Relaxed structures from a DFT study of these cases:
- the reaction O-[C3H9Si]* + RuCp2 → O-Ru(C5H5)* + [C3H9Si]C5H5 (RuCp2 = bis(cyclopentadienyl)ruthenium) at a full inhibitor layer of (dimethylamino)trimethylsilane (bound by SiMe3(NMe2) + H* → SiC3H9* + C2H7N; 0.7 per nm²) on methylated amorphous SiO2 (a model of SiOCH), with 2.8 Si-CH3 and 1.4 OH per nm²
- the reaction O-H* + RuCp2 → O-Ru(C5H5)* + CpH (RuCp2 = bis(cyclopentadienyl)ruthenium) at a full inhibitor layer of (dimethylamino)trimethylsilane (bound by SiMe3(NMe2) + H* → SiC3H9* + C2H7N; 0.7 per nm²) on methylated amorphous SiO2 (a model of SiOCH), with 2.8 Si-CH3 and 1.4 OH per nm²
- bis(cyclopentadienyl)ruthenium adsorbed on a full inhibitor layer of (dimethylamino)trimethylsilane (bound by SiMe3(NMe2) + H* → SiC3H9* + C2H7N; 0.7 per nm²) on methylated amorphous SiO2 (a model of SiOCH), with 2.8 Si-CH3 and 1.4 OH per nm²

They can include metastable forms and reference structures, such as a clean host or a free molecule. Learned potentials proposed many of the starting structures, and made any amorphous part.

A slab (C17H38O56RuSi30), relaxed in r2SCAN+rVV10 with the first 34 atoms held:
142
Lattice="12.0481 0 0 -0.1842 12.0409 0 0 0 27.5" pbc="T T F"
H 6.495 8.504 6
H 1.397 2.37 6.221
H 5.891 4.253 6.189
H 11.44 11.547 6.235
O 0.269 11.591 6.618
O 0.771 2.226 6.933
O 8.161 3.645 7.092
H 10.633 4.226 7.212
Si 6.606 3.958 7.436
Si 6.571 8.685 7.449
Si 0.771 0.764 7.654
O 7.192 10.182 7.743
H 2.94 4.14 7.884
Si 9.444 3.98 8.027
O 5.941 2.668 8.148
O 7.549 7.546 8.092
O 5.076 8.57 8.086
O 2.237 0.405 8.21
O 6.488 5.182 8.481
O 9.145 0.083 8.704
O 11.695 0.874 8.784
O 9.067 5.368 8.81
O 3.884 10.753 8.875
O 9.703 2.679 8.951
Si 7.654 6.183 8.968
Si 7.948 10.878 9
Si 3.326 0.06 9.347
Si 10.2 1.178 9.301
Si 4.285 9.267 9.312
O 8.806 9.659 9.647
O 2.968 8.441 9.835
O 6.863 11.426 10.101
O 5.329 9.28 10.562
O 2.308 11.819 10.685
Si 3.019 4.299 9.331
O 3.023 5.894 9.463
O 4.473 1.163 9.663
Si 5.37 2.513 9.671
O 4.386 3.743 9.991
O 1.804 3.606 10.155
O 7.298 6.469 10.511
Si 2.853 7.022 10.576
O 6.54 2.627 10.81
O 10.325 1.085 10.904
Si 9.197 9.48 11.214
O 1.407 6.786 11.277
O 11.73 3.254 11.544
O 10.674 10.032 11.479
O 4.133 7.033 11.586
Si 1.3 3.316 11.669
O 9.016 7.965 11.719
Si 7.089 11.467 11.716
Si 10.47 2.327 11.934
O 9.045 3.152 11.874
Si 7.67 7.089 11.949
Si 4.97 8.401 11.918
Si 7.581 2.412 12.039
Si 2.001 0.297 12.128
O 7.933 0.846 12.061
O 8.169 10.347 12.098
O 1.975 1.931 12.214
O 0.306 11.849 12.325
O 6.409 7.966 12.518
O 1.679 4.576 12.651
Si 1.148 6.123 12.74
O 5.86 11.272 12.748
Si 11.428 10.619 12.779
O 3.978 9.248 12.87
O 7.987 5.945 13.017
O 11.685 6.138 13.332
O 0.288 9.378 13.273
O 2.724 11.611 13.26
O 10.767 1.817 13.425
O 7.074 2.758 13.54
H 9.23 3.895 13.743
O 1.916 7.177 13.729
O 10.401 11.244 13.883
Si 3.352 10.278 13.955
Si 1.125 8.488 14.336
Si 5.959 11.254 14.415
Si 10.323 0.7 14.514
O 9.181 4.292 14.622
Si 8.486 5.774 14.561
H 7.035 9.113 14.722
H 8.263 10.373 14.727
O 8.77 1.004 14.827
O 6.218 0.735 14.937
Si 7.379 1.867 14.912
Si 11.27 6.5 14.903
O 9.684 6.837 14.909
O 2.267 9.49 14.883
O 4.52 10.723 14.953
C 7.257 10.127 15.057
H 2.206 1.148 15.195
H 6.223 5.457 15.448
O 0.032 7.871 15.356
H 1.572 2.759 15.547
H 11.542 4.173 15.623
C 7.098 6.049 15.719
H 3.057 6.538 15.707
H 6.801 7.099 15.69
O 11.18 0.855 15.844
C 1.834 1.795 15.992
C 11.767 5.15 16.049
H 7.23 10.139 16.15
H 0.783 5.216 16.295
C 7.248 2.78 16.497
H 6.348 3.394 16.538
C 3.651 6.485 16.606
H 2.667 1.959 16.682
H 8.114 3.405 16.697
H 1.047 10.721 16.741
H 7.358 5.818 16.753
Si 0.398 1.02 16.888
H 4.291 8.608 16.907
H 11.213 5.242 16.987
H 3.582 4.307 17.124
C 4.318 7.58 17.236
H 7.17 2.027 17.285
C 3.938 5.301 17.353
C 0.679 11.379 17.53
H 11.48 3.049 17.918
H 0.188 7.465 17.852
H 11.878 10.891 18.013
C 11.857 2.095 18.289
H 1.477 11.474 18.272
C 4.786 5.663 18.445
C 5.021 7.071 18.372
Ru 2.894 6.716 18.644
C 0.783 7.255 18.727
H 11.051 1.607 18.842
H 0.618 2.304 18.993
H 0.525 5.048 19.041
H 5.624 7.649 19.055
H 5.183 4.991 19.192
H 1.613 9.268 19.23
C 0.966 5.982 19.352
C 1.544 8.217 19.458
C 1.841 6.16 20.467
C 2.198 7.541 20.533
H 2.17 5.387 21.144
H 2.848 7.994 21.266

A slab (C17H38O56RuSi30), relaxed in r2SCAN+rVV10 with the first 34 atoms held:
142
Lattice="12.0481 0 0 -0.1842 12.0409 0 0 0 27.5" pbc="T T F"
H 6.495 8.504 6
H 1.397 2.37 6.221
H 5.891 4.253 6.189
H 11.44 11.547 6.235
O 0.269 11.591 6.618
O 0.771 2.226 6.933
O 8.161 3.645 7.092
H 10.633 4.226 7.212
Si 6.606 3.958 7.436
Si 6.571 8.685 7.449
Si 0.771 0.764 7.654
O 7.192 10.182 7.743
H 2.94 4.14 7.884
Si 9.444 3.98 8.027
O 5.941 2.668 8.148
O 7.549 7.546 8.092
O 5.076 8.57 8.086
O 2.237 0.405 8.21
O 6.488 5.182 8.481
O 9.145 0.083 8.704
O 11.695 0.874 8.784
O 9.067 5.368 8.81
O 3.884 10.753 8.875
O 9.703 2.679 8.951
Si 7.654 6.183 8.968
Si 7.948 10.878 9
Si 3.326 0.06 9.347
Si 10.2 1.178 9.301
Si 4.285 9.267 9.312
O 8.806 9.659 9.647
O 2.968 8.441 9.835
O 6.863 11.426 10.101
O 5.329 9.28 10.562
O 2.308 11.819 10.685
Si 3.018 4.299 9.331
O 3.015 5.893 9.47
O 4.473 1.164 9.662
Si 5.368 2.513 9.671
O 4.386 3.746 9.99
O 1.805 3.599 10.15
O 7.302 6.465 10.514
Si 2.849 7.024 10.581
O 6.534 2.623 10.816
O 10.325 1.086 10.902
Si 9.199 9.478 11.213
O 1.405 6.794 11.287
O 11.728 3.263 11.535
O 10.679 10.025 11.473
O 4.131 7.036 11.588
Si 1.299 3.317 11.665
O 9.018 7.965 11.719
Si 7.094 11.468 11.715
Si 10.466 2.337 11.92
O 9.041 3.159 11.857
Si 4.97 8.402 11.92
Si 7.583 2.412 12.039
Si 7.673 7.087 11.952
Si 2 0.299 12.129
O 7.939 0.846 12.063
O 8.173 10.347 12.097
O 1.969 1.932 12.215
O 0.307 11.844 12.32
O 6.409 7.962 12.518
O 1.686 4.577 12.643
Si 1.153 6.122 12.749
O 5.864 11.273 12.748
Si 11.431 10.614 12.773
O 3.981 9.253 12.873
O 8.001 5.95 13.025
O 0.289 9.373 13.273
O 2.725 11.617 13.261
O 10.755 1.825 13.409
O 11.695 6.126 13.353
O 7.092 2.754 13.547
H 9.252 3.889 13.745
O 1.923 7.176 13.739
O 10.397 11.239 13.87
Si 3.351 10.286 13.954
Si 1.13 8.488 14.339
Si 5.964 11.251 14.413
Si 10.338 0.702 14.495
O 9.199 4.286 14.624
Si 8.501 5.766 14.568
H 7.035 9.103 14.705
H 8.264 10.362 14.74
O 6.239 0.728 14.941
O 8.791 0.999 14.852
Si 7.398 1.861 14.918
Si 11.286 6.488 14.926
O 9.7 6.822 14.936
O 2.267 9.497 14.884
O 4.522 10.731 14.95
C 7.254 10.113 15.055
H 6.239 5.434 15.446
O 0.037 7.874 15.361
H 11.579 4.166 15.687
C 7.107 6.033 15.72
H 3.227 6.771 15.719
H 6.8 7.081 15.684
O 11.277 0.887 15.771
C 11.82 5.154 16.08
H 7.212 10.109 16.148
H 0.848 5.224 16.26
C 7.263 2.775 16.502
H 6.361 3.387 16.543
C 3.808 6.788 16.628
H 8.127 3.402 16.703
H 1.682 11.398 16.666
H 7.365 5.811 16.756
H 4.477 8.92 16.755
H 11.033 9.97 16.758
H 1.959 1.104 16.897
H 11.321 5.265 17.046
C 4.482 7.924 17.172
C 1.51 0.185 17.284
Si 11.702 0.31 17.263
H 7.183 2.022 17.291
H 3.703 4.664 17.331
H 9.62 10.776 17.443
C 4.067 5.67 17.478
C 10.709 10.693 17.511
H 0.272 7.65 17.745
H 1.891 0.034 18.298
H 11.557 2.532 18.329
H 10.017 1.676 18.449
C 5.16 7.505 18.359
C 11.101 1.554 18.51
C 4.903 6.112 18.549
H 10.948 10.275 18.492
Ru 3.022 7.204 18.623
C 0.884 7.633 18.632
H 1.612 9.745 18.756
H 5.764 8.131 18.998
C 1.595 8.75 19.171
H 0.744 5.509 19.333
H 5.278 5.501 19.356
H 11.348 1.253 19.531
C 1.139 6.504 19.47
C 2.286 8.312 20.342
C 2.004 6.923 20.527
H 2.912 8.922 20.976
H 2.377 6.302 21.327

A slab (C17H38O56RuSi30), relaxed in r2SCAN+rVV10 with the first 34 atoms held:
142
Lattice="12.0481 0 0 -0.1842 12.0409 0 0 0 27.5" pbc="T T F"
H 6.495 8.504 6
H 1.397 2.37 6.221
H 5.891 4.253 6.189
H 11.44 11.547 6.235
O 0.269 11.591 6.618
O 0.771 2.226 6.933
O 8.161 3.645 7.092
H 10.633 4.226 7.212
Si 6.606 3.958 7.436
Si 6.571 8.685 7.449
Si 0.771 0.764 7.654
O 7.192 10.182 7.743
H 2.94 4.14 7.884
Si 9.444 3.98 8.027
O 5.941 2.668 8.148
O 7.549 7.546 8.092
O 5.076 8.57 8.086
O 2.237 0.405 8.21
O 6.488 5.182 8.481
O 9.145 0.083 8.704
O 11.695 0.874 8.784
O 9.067 5.368 8.81
O 3.884 10.753 8.875
O 9.703 2.679 8.951
Si 7.654 6.183 8.968
Si 7.948 10.878 9
Si 3.326 0.06 9.347
Si 10.2 1.178 9.301
Si 4.285 9.267 9.312
O 8.806 9.659 9.647
O 2.968 8.441 9.835
O 6.863 11.426 10.101
O 5.329 9.28 10.562
O 2.308 11.819 10.685
Si 3.02 4.299 9.331
O 3.024 5.895 9.464
O 4.474 1.163 9.663
Si 5.37 2.513 9.672
O 4.385 3.742 9.992
O 1.803 3.607 10.154
O 7.297 6.47 10.512
Si 2.854 7.022 10.577
O 6.539 2.626 10.812
O 10.326 1.086 10.904
Si 9.2 9.478 11.213
O 1.41 6.786 11.28
O 11.731 3.255 11.546
O 10.679 10.026 11.476
O 4.135 7.034 11.586
Si 1.301 3.317 11.67
O 9.018 7.963 11.719
Si 7.092 11.467 11.716
Si 10.471 2.327 11.935
O 9.046 3.152 11.873
Si 7.67 7.089 11.95
Si 4.97 8.403 11.919
Si 7.583 2.412 12.04
Si 2.002 0.298 12.129
O 7.936 0.846 12.06
O 8.173 10.348 12.097
O 1.976 1.932 12.215
O 0.308 11.847 12.325
O 6.41 7.969 12.519
O 1.684 4.575 12.652
Si 1.153 6.122 12.744
Si 11.432 10.614 12.777
O 5.864 11.272 12.751
O 3.977 9.253 12.868
O 7.983 5.945 13.019
O 11.69 6.135 13.337
O 0.294 9.373 13.269
O 2.726 11.615 13.263
O 10.77 1.813 13.425
O 7.079 2.754 13.543
H 9.228 3.897 13.734
O 1.922 7.176 13.732
O 10.402 11.236 13.879
Si 3.353 10.282 13.955
Si 1.13 8.486 14.337
Si 5.962 11.253 14.418
Si 10.329 0.692 14.512
O 9.19 4.294 14.615
Si 8.491 5.774 14.561
H 7.021 9.106 14.74
H 8.262 10.354 14.723
O 8.776 0.996 14.831
O 6.224 0.733 14.943
Si 7.387 1.862 14.915
Si 11.274 6.501 14.907
O 9.688 6.84 14.906
O 2.268 9.494 14.883
O 4.52 10.725 14.954
C 7.256 10.122 15.062
H 2.24 1.193 15.252
O 0.036 7.873 15.358
H 6.229 5.473 15.466
H 1.547 2.787 15.569
H 11.508 4.179 15.654
C 7.115 6.048 15.732
H 3.059 6.434 15.71
H 6.834 7.103 15.723
O 11.194 0.842 15.837
C 1.826 1.837 16.031
C 11.765 5.156 16.062
H 7.236 10.146 16.155
H 0.786 5.201 16.283
C 7.264 2.78 16.497
H 6.371 3.404 16.535
C 3.668 6.448 16.602
H 2.633 2.035 16.743
H 8.137 3.396 16.695
H 7.388 5.799 16.758
H 4.226 8.608 16.788
H 1.11 10.756 16.757
Si 0.392 1.029 16.901
H 11.233 5.276 17.009
H 3.7 4.297 17.226
C 4.299 7.599 17.166
H 7.177 2.03 17.289
C 4.017 5.314 17.4
C 0.7 11.395 17.542
H 11.436 3.042 17.927
H 0.229 7.506 17.853
H -0.149 10.876 17.995
C 11.803 2.084 18.297
C 5.04 7.175 18.313
H 1.472 11.506 18.309
C 4.867 5.764 18.458
Ru 2.932 6.745 18.637
C 0.822 7.285 18.726
H 10.979 1.585 18.812
H 0.537 2.284 19.033
H 0.562 5.074 19.013
H 5.63 7.81 18.956
H 5.304 5.146 19.228
C 1.004 6.004 19.335
H 1.653 9.292 19.256
C 1.583 8.237 19.471
C 1.877 6.167 20.454
C 2.236 7.547 20.538
H 2.206 5.384 21.121
H 2.885 7.99 21.277

A slab (C17H38O56RuSi30), relaxed in r2SCAN+rVV10 with the first 34 atoms held:
142
Lattice="12.0481 0 0 -0.1842 12.0409 0 0 0 27.5" pbc="T T F"
H 6.495 8.504 6
H 1.397 2.37 6.221
H 5.891 4.253 6.189
H 11.44 11.547 6.235
O 0.269 11.591 6.618
O 0.771 2.226 6.933
O 8.161 3.645 7.092
H 10.633 4.226 7.212
Si 6.606 3.958 7.436
Si 6.571 8.685 7.449
Si 0.771 0.764 7.654
O 7.192 10.182 7.743
H 2.94 4.14 7.884
Si 9.444 3.98 8.027
O 5.941 2.668 8.148
O 7.549 7.546 8.092
O 5.076 8.57 8.086
O 2.237 0.405 8.21
O 6.488 5.182 8.481
O 9.145 0.083 8.704
O 11.695 0.874 8.784
O 9.067 5.368 8.81
O 3.884 10.753 8.875
O 9.703 2.679 8.951
Si 7.654 6.183 8.968
Si 7.948 10.878 9
Si 3.326 0.06 9.347
Si 10.2 1.178 9.301
Si 4.285 9.267 9.312
O 8.806 9.659 9.647
O 2.968 8.441 9.835
O 6.863 11.426 10.101
O 5.329 9.28 10.562
O 2.308 11.819 10.685
Si 3.021 4.283 9.317
O 3.062 5.882 9.427
O 4.476 1.158 9.664
Si 5.364 2.514 9.661
O 4.376 3.734 9.997
O 1.801 3.56 10.107
O 7.331 6.392 10.547
Si 2.872 7.006 10.535
O 6.543 2.661 10.768
O 10.35 1.102 10.905
O 1.406 6.747 11.179
Si 9.18 9.477 11.214
O 10.658 10.009 11.518
Si 1.326 3.286 11.633
O 11.757 3.272 11.558
O 4.129 7.027 11.573
O 9.057 3.2 11.735
O 9.006 7.954 11.669
Si 7.091 11.499 11.729
Si 10.458 2.379 11.908
Si 4.981 8.386 11.91
O 7.912 0.898 12.025
Si 7.612 2.483 11.969
Si 7.703 7.038 11.985
Si 1.965 0.262 12.121
O 8.162 10.362 12.102
O 1.952 1.893 12.21
O 0.285 11.788 12.352
O 6.411 7.928 12.504
O 1.812 4.549 12.563
Si 1.208 6.069 12.635
Si 11.371 10.598 12.837
O 5.9 11.301 12.822
O 4.015 9.248 12.884
O 8.087 6.04 13.185
O 11.755 5.974 13.224
O 2.674 11.555 13.241
O 10.69 1.868 13.415
O 0.125 9.328 13.444
O 7.113 2.902 13.453
O 1.928 7.165 13.612
O 10.344 11.285 13.903
Si 3.299 10.239 13.951
H 9.932 8.345 14.111
H 8.273 8.898 14.188
H 5.441 5.486 14.277
Si 1.073 8.363 14.343
Si 10.194 0.748 14.47
Si 5.834 11.447 14.48
O 8.616 0.991 14.698
Si 8.543 6.472 14.739
H 5.078 8.115 14.723
C 9.003 8.263 14.677
O 6.027 0.986 14.847
Si 7.315 1.988 14.807
Si 11.544 6.023 14.869
O 2.219 9.405 14.856
O 4.412 10.809 14.956
O 9.987 5.757 15.123
C 4.869 5.916 15.087
C 4.722 7.314 15.342
O 0.081 7.528 15.339
H 8.08 10.663 15.288
H 1.878 0.296 15.425
H 0.103 3.725 15.415
H 1.532 4.774 15.512
C 7.034 10.552 15.545
H 6.787 9.493 15.611
C 0.464 4.709 15.726
H 9.199 8.657 15.676
O 7.505 5.953 15.802
O 10.958 0.979 15.858
C 4.272 5.18 16.136
H 4.213 4.105 16.211
H 11.516 10.094 16.248
H 1.858 1.82 16.304
C 7.455 2.955 16.347
H 8.352 3.576 16.342
C 1.692 0.744 16.403
H 6.616 3.63 16.509
H 6.877 10.986 16.539
C 4.008 7.446 16.566
H 0.33 4.793 16.807
Si 12.01 0.4 16.989
Ru 5.899 6.474 16.99
H 3.707 8.38 17.016
H 2.446 0.347 17.088
C 3.746 6.132 17.069
H 7.517 2.249 17.181
C 11.507 10.618 17.207
H 8.897 6.28 17.578
H 7.738 8.7 17.616
H 10.524 10.447 17.655
H 0.205 10.145 17.85
H 3.207 5.896 17.974
C 7.372 7.774 18.039
H 11.782 2.402 18.415
C 8.249 6.593 18.395
C 11.655 1.327 18.564
C 7.135 5.605 18.66
C 6.151 7.674 18.748
H 7.282 4.543 18.79
H 10.63 1.156 18.9
H 5.446 8.468 18.941
C 6.003 6.3 19.137
H 8.872 6.78 19.285
H 0.279 1.018 19.369
H 5.162 5.881 19.668

A slab (C12H32O56RuSi30), relaxed in r2SCAN+rVV10 with the first 34 atoms held:
131
Lattice="12.0481 0 0 -0.1842 12.0409 0 0 0 27.5" pbc="T T F"
H 6.495 8.504 6
H 1.397 2.37 6.221
H 5.891 4.253 6.189
H 11.44 11.547 6.235
O 0.269 11.591 6.618
O 0.771 2.226 6.933
O 8.161 3.645 7.092
H 10.633 4.226 7.212
Si 6.606 3.958 7.436
Si 6.571 8.685 7.449
Si 0.771 0.764 7.654
O 7.192 10.182 7.743
H 2.94 4.14 7.884
Si 9.444 3.98 8.027
O 5.941 2.668 8.148
O 7.549 7.546 8.092
O 5.076 8.57 8.086
O 2.237 0.405 8.21
O 6.488 5.182 8.481
O 9.145 0.083 8.704
O 11.695 0.874 8.784
O 9.067 5.368 8.81
O 3.884 10.753 8.875
O 9.703 2.679 8.951
Si 7.654 6.183 8.968
Si 7.948 10.878 9
Si 3.326 0.06 9.347
Si 10.2 1.178 9.301
Si 4.285 9.267 9.312
O 8.806 9.659 9.647
O 2.968 8.441 9.835
O 6.863 11.426 10.101
O 5.329 9.28 10.562
O 2.308 11.819 10.685
Si 3.029 4.281 9.318
O 3.071 5.879 9.432
O 4.475 1.159 9.664
Si 5.367 2.511 9.661
O 4.385 3.736 10.002
O 1.815 3.545 10.104
O 7.324 6.387 10.54
Si 2.866 7.007 10.535
O 6.547 2.653 10.769
O 10.35 1.097 10.905
O 1.391 6.741 11.156
Si 9.178 9.483 11.216
O 11.766 3.257 11.54
O 10.651 10.022 11.535
Si 1.333 3.278 11.63
O 4.122 7.034 11.576
O 9.016 7.954 11.648
O 9.066 3.201 11.724
Si 7.089 11.504 11.732
Si 10.464 2.377 11.903
Si 4.997 8.381 11.919
O 7.93 0.897 12.026
Si 7.626 2.479 11.96
Si 7.717 7.035 11.967
Si 1.967 0.255 12.124
O 8.145 10.354 12.103
O 1.97 1.891 12.218
O 0.278 11.808 12.354
O 1.794 4.555 12.548
O 6.427 7.909 12.497
Si 1.177 6.072 12.617
O 5.895 11.343 12.828
O 4.069 9.223 12.942
Si 11.365 10.62 12.85
O 8.136 6.021 13.137
H 4.654 4.984 13.174
O 11.729 5.969 13.218
O 2.667 11.514 13.226
O 10.694 1.884 13.417
O 7.125 2.905 13.444
O 0.128 9.364 13.472
O 1.895 7.183 13.574
O 10.336 11.31 13.911
Si 3.317 10.226 13.974
H 9.96 8.356 14.125
H 8.294 8.901 14.149
C 4.384 4.97 14.22
Si 1.067 8.369 14.348
Si 10.208 0.773 14.486
Si 5.836 11.465 14.491
O 8.632 1.033 14.726
H 4.184 2.773 14.652
Si 8.553 6.479 14.687
C 9.011 8.265 14.655
Si 7.325 2.015 14.81
H 4.354 7.154 14.78
O 6.05 1.006 14.887
Si 11.531 6.02 14.869
O 2.245 9.373 14.87
C 4.13 3.793 15.004
O 4.401 10.863 14.968
O 9.97 5.761 15.132
C 4.247 6.121 15.072
H 8.081 10.656 15.246
H 1.904 0.43 15.286
O 0.076 7.522 15.331
H 0.015 3.721 15.441
H 1.49 4.704 15.444
C 7.04 10.542 15.519
H 6.788 9.482 15.553
C 0.434 4.694 15.712
O 7.428 6.008 15.697
H 9.165 8.643 15.666
Ru 5.788 4.911 15.751
O 10.973 1.002 15.87
H 1.834 1.981 16.115
H 11.632 10.175 16.2
C 1.741 0.901 16.257
C 7.507 3.029 16.34
H 8.255 3.818 16.256
C 3.854 4.202 16.338
C 3.943 5.634 16.392
H 6.904 10.94 16.53
H 6.54 3.416 16.77
H 0.362 4.807 16.796
Si 0.067 0.474 16.944
H 2.55 0.572 16.913
H 7.834 2.35 17.134
H 3.657 3.548 17.174
C 11.71 10.68 17.166
H 3.808 6.242 17.274
H 0.495 10.229 17.708
H 10.792 10.458 17.716
H 11.908 2.465 18.391
C 11.806 1.387 18.535
H 10.8 1.193 18.913
H 0.468 1.084 19.309

A slab (C7H28O56Si30), relaxed in r2SCAN+rVV10 with the first 34 atoms held:
121
Lattice="12.0481 0 0 -0.1842 12.0409 0 0 0 27.5" pbc="T T F"
H 6.495 8.504 6
H 1.397 2.37 6.221
H 5.891 4.253 6.189
H 11.44 11.547 6.235
O 0.269 11.591 6.618
O 0.771 2.226 6.933
O 8.161 3.645 7.092
H 10.633 4.226 7.212
Si 6.606 3.958 7.436
Si 6.571 8.685 7.449
Si 0.771 0.764 7.654
O 7.192 10.182 7.743
H 2.94 4.14 7.884
Si 9.444 3.98 8.027
O 5.941 2.668 8.148
O 7.549 7.546 8.092
O 5.076 8.57 8.086
O 2.237 0.405 8.21
O 6.488 5.182 8.481
O 9.145 0.083 8.704
O 11.695 0.874 8.784
O 9.067 5.368 8.81
O 3.884 10.753 8.875
O 9.703 2.679 8.951
Si 7.654 6.183 8.968
Si 7.948 10.878 9
Si 3.326 0.06 9.347
Si 10.2 1.178 9.301
Si 4.285 9.267 9.312
O 8.806 9.659 9.647
O 2.968 8.441 9.835
O 6.863 11.426 10.101
O 5.329 9.28 10.562
O 2.308 11.819 10.685
Si 3.014 4.297 9.331
O 3.009 5.893 9.465
O 4.472 1.164 9.663
Si 5.366 2.516 9.669
O 4.383 3.746 9.99
O 1.803 3.598 10.154
O 7.308 6.465 10.516
Si 2.85 7.022 10.578
O 6.539 2.634 10.803
O 10.325 1.087 10.905
Si 9.2 9.488 11.216
O 1.408 6.788 11.289
O 11.73 3.255 11.547
O 10.672 10.046 11.496
O 4.138 7.028 11.578
Si 1.301 3.312 11.67
O 9.023 7.973 11.72
Si 7.087 11.471 11.715
Si 10.469 2.329 11.934
O 9.042 3.154 11.877
Si 7.68 7.093 11.95
Si 4.973 8.396 11.915
Si 7.576 2.417 12.034
Si 2.008 0.292 12.131
O 7.927 0.851 12.056
O 8.168 10.353 12.099
O 1.973 1.927 12.217
O 0.318 11.836 12.348
O 6.412 7.962 12.516
O 1.687 4.571 12.649
O 5.857 11.274 12.744
Si 1.158 6.119 12.752
Si 11.428 10.616 12.804
O 3.983 9.238 12.871
O 8.011 5.963 13.029
O 2.745 11.605 13.249
O 0.263 9.357 13.301
O 10.765 1.817 13.424
O 11.698 6.123 13.358
O 7.056 2.768 13.53
H 9.211 3.885 13.742
O 1.93 7.17 13.739
O 10.416 11.253 13.917
Si 3.358 10.271 13.954
Si 1.133 8.475 14.348
Si 5.955 11.258 14.411
Si 10.305 0.716 14.522
O 9.169 4.277 14.624
Si 8.502 5.77 14.572
H 7.067 9.134 14.691
H 8.272 10.412 14.743
O 8.744 1.006 14.798
O 6.197 0.742 14.929
Si 7.359 1.87 14.898
Si 11.3 6.477 14.937
O 2.265 9.495 14.878
O 9.71 6.805 14.961
O 4.526 10.713 14.952
C 7.266 10.144 15.052
H 2.142 0.852 15.173
H 6.238 5.436 15.433
O 0.066 7.844 15.388
H 1.67 2.485 15.643
C 7.093 6.052 15.715
H 6.787 7.098 15.652
H 11.41 4.163 15.763
O 11.106 0.927 15.88
C 1.854 1.476 16.021
H 0.873 5.051 16.069
C 11.83 5.123 16.065
H 7.22 10.133 16.144
C 7.237 2.771 16.491
H 0.154 10.411 16.521
H 6.319 3.356 16.552
H 2.716 1.52 16.691
H 8.089 3.415 16.683
H 7.35 5.843 16.754
Si 0.355 0.812 16.898
H 11.512 5.336 17.088
H 7.191 2.008 17.273
C 0.369 11.063 17.37
H 1.386 10.84 17.702
H 11.94 2.909 18.131
H 11.73 10.786 18.173
C 12.008 1.851 18.391
H 11.057 1.55 18.836
H 0.735 1.743 19.154

A slab (C17H38O56RuSi30), relaxed in r2SCAN+rVV10 with the first 34 atoms held:
142
Lattice="12.0481 0 0 -0.1842 12.0409 0 0 0 27.5" pbc="T T F"
H 6.495 8.504 6
H 1.397 2.37 6.221
H 5.891 4.253 6.189
H 11.44 11.547 6.235
O 0.269 11.591 6.618
O 0.771 2.226 6.933
O 8.161 3.645 7.092
H 10.633 4.226 7.212
Si 6.606 3.958 7.436
Si 6.571 8.685 7.449
Si 0.771 0.764 7.654
O 7.192 10.182 7.743
H 2.94 4.14 7.884
Si 9.444 3.98 8.027
O 5.941 2.668 8.148
O 7.549 7.546 8.092
O 5.076 8.57 8.086
O 2.237 0.405 8.21
O 6.488 5.182 8.481
O 9.145 0.083 8.704
O 11.695 0.874 8.784
O 9.067 5.368 8.81
O 3.884 10.753 8.875
O 9.703 2.679 8.951
Si 7.654 6.183 8.968
Si 7.948 10.878 9
Si 3.326 0.06 9.347
Si 10.2 1.178 9.301
Si 4.285 9.267 9.312
O 8.806 9.659 9.647
O 2.968 8.441 9.835
O 6.863 11.426 10.101
O 5.329 9.28 10.562
O 2.308 11.819 10.685
Si 3.009 4.297 9.332
O 2.996 5.891 9.489
O 4.479 1.16 9.663
Si 5.373 2.513 9.678
O 4.376 3.737 9.994
O 1.775 3.609 10.129
O 7.294 6.46 10.511
Si 2.828 7.031 10.588
O 6.54 2.625 10.833
O 10.322 1.08 10.907
Si 9.186 9.478 11.216
O 1.381 6.838 11.299
O 10.659 10.036 11.471
O 11.721 3.233 11.574
O 4.106 7.04 11.601
Si 1.288 3.326 11.651
O 9.005 7.961 11.725
Si 7.084 11.469 11.711
O 9.061 3.127 11.931
Si 7.66 7.081 11.945
Si 4.952 8.404 11.916
Si 10.482 2.281 11.986
Si 1.992 0.316 12.116
O 7.949 0.832 12.066
Si 7.592 2.396 12.062
O 8.14 10.329 12.097
O 1.995 1.948 12.166
O 0.291 11.881 12.292
O 6.388 7.944 12.508
O 1.661 4.608 12.605
Si 1.123 6.144 12.75
O 5.834 11.312 12.725
Si 11.437 10.634 12.754
O 3.975 9.271 12.867
O 7.975 5.936 13.018
O 0.354 9.402 13.178
O 2.706 11.637 13.259
O 11.661 6.16 13.36
O 10.804 1.773 13.474
O 7.091 2.71 13.578
H 9.271 3.893 13.817
O 1.89 7.174 13.768
Si 3.332 10.304 13.947
O 10.421 11.211 13.883
Si 1.122 8.529 14.301
H 7.01 9.067 14.319
Si 5.95 11.219 14.384
Si 10.425 0.658 14.624
H 2.626 2.374 14.629
H 0.874 2.595 14.608
Si 8.473 5.796 14.561
O 9.203 4.334 14.676
H 8.214 10.284 14.694
O 8.841 0.988 14.88
Si 7.44 1.812 14.936
Si 11.234 6.604 14.906
O 9.637 6.9 14.901
O 2.26 9.509 14.878
C 7.193 9.973 14.894
O 4.504 10.747 14.941
O 6.302 0.656 14.998
C 1.782 2.803 15.175
H 1.937 3.881 15.203
O -0.034 8.005 15.308
H 6.219 5.419 15.432
H 6.737 7.093 15.643
C 7.062 6.052 15.708
H 11.648 4.348 15.773
O 11.315 0.709 15.928
H 7.076 9.731 15.95
H 9.848 10.194 15.991
C 11.762 5.361 16.15
H 1.219 11.723 16.238
H 3.123 0.111 16.368
H 0.761 5.52 16.416
C 7.242 2.756 16.503
H 6.302 3.309 16.509
H 8.057 3.446 16.698
H 7.327 5.85 16.747
C 2.136 0.235 16.823
H 10.378 3.052 16.801
Si 1.74 2.057 16.874
C 9.726 10.41 17.041
H 11.168 5.461 17.063
H 7.723 11.383 17.153
H 7.195 2.02 17.31
H 4.107 2.586 17.39
C 8.622 11.049 17.642
C 10.807 2.6 17.684
C 3.15 2.852 17.846
H 11.677 9.658 17.846
H 2 11.831 17.82
H 3.078 3.944 17.855
Ru 10.644 0.277 17.984
C 0.241 2.502 17.981
C 10.733 10.149 18.024
H 0.543 3.478 18.414
C 10.053 2.25 18.805
H 8.998 2.43 18.95
H 3.18 2.513 18.885
C 8.948 11.225 19.025
C 0.143 1.439 19.052
C 10.24 10.639 19.268
H 1.003 0.984 19.524
C 10.92 1.514 19.684
H 8.311 11.68 19.77
H 10.747 10.576 20.219
H 10.643 1.121 20.651
